Relaxed crystal structures

Rb2CaSiS4 (I-42m), relaxed in r2SCAN+rVV10:
{"group": "I-42m", "cell": {"a": 7.88, "c": 6.812}, "sites": [["Rb", "4c", 0, 0.5, 0], ["Ca", "2a", 0, 0, 0], ["Si", "2b", 0, 0, 0.5], ["S", "8i", 0.1547, 0.1547, 0.3104]]}

Rb2ZnSiS4 (I-42m), relaxed in r2SCAN+rVV10:
{"group": "I-42m", "cell": {"a": 7.864, "c": 6.238}, "sites": [["Rb", "4c", 0, 0.5, 0], ["Zn", "2a", 0, 0, 0], ["Si", "2b", 0, 0, 0.5], ["S", "8i", 0.148, 0.148, 0.277]]}

Rb2MgHfS4 (I-42m), relaxed in r2SCAN+rVV10:
{"group": "I-42m", "cell": {"a": 8.038, "c": 6.586}, "sites": [["Rb", "4c", 0, 0.5, 0], ["Mg", "2a", 0, 0, 0], ["Hf", "2b", 0, 0, 0.5], ["S", "8i", 0.1596, 0.1596, 0.2611]]}

Rb2MgSiS4 (F222), relaxed in r2SCAN+rVV10:
{"group": "F222", "cell": {"a": 5.856, "b": 13.252, "c": 23.127}, "sites": [["Rb", "8g", 0, 0, 0.3207], ["Rb", "8h", 0.25, 0.25, 0.4282], ["Mg", "4a", 0, 0, 0], ["Si", "4b", 0, 0, 0.5], ["Mg", "4c", 0.25, 0.25, 0.25], ["Si", "4d", 0.25, 0.25, 0.75], ["S", "16k", 0.287, 0.0933, 0.9475], ["S", "16k", 0.0346, 0.1564, 0.8022]]}

Rb2MgSiS4 (I-42d), relaxed in r2SCAN+rVV10:
{"group": "I-42d", "cell": {"a": 5.333, "c": 27.41}, "sites": [["Rb", "8d", 0.7581, 0.25, 0.125], ["Mg", "4a", 0, 0, 0], ["Si", "4b", 0, 0, 0.5], ["S", "16e", 0.2773, 0.2746, 0.0484]]}
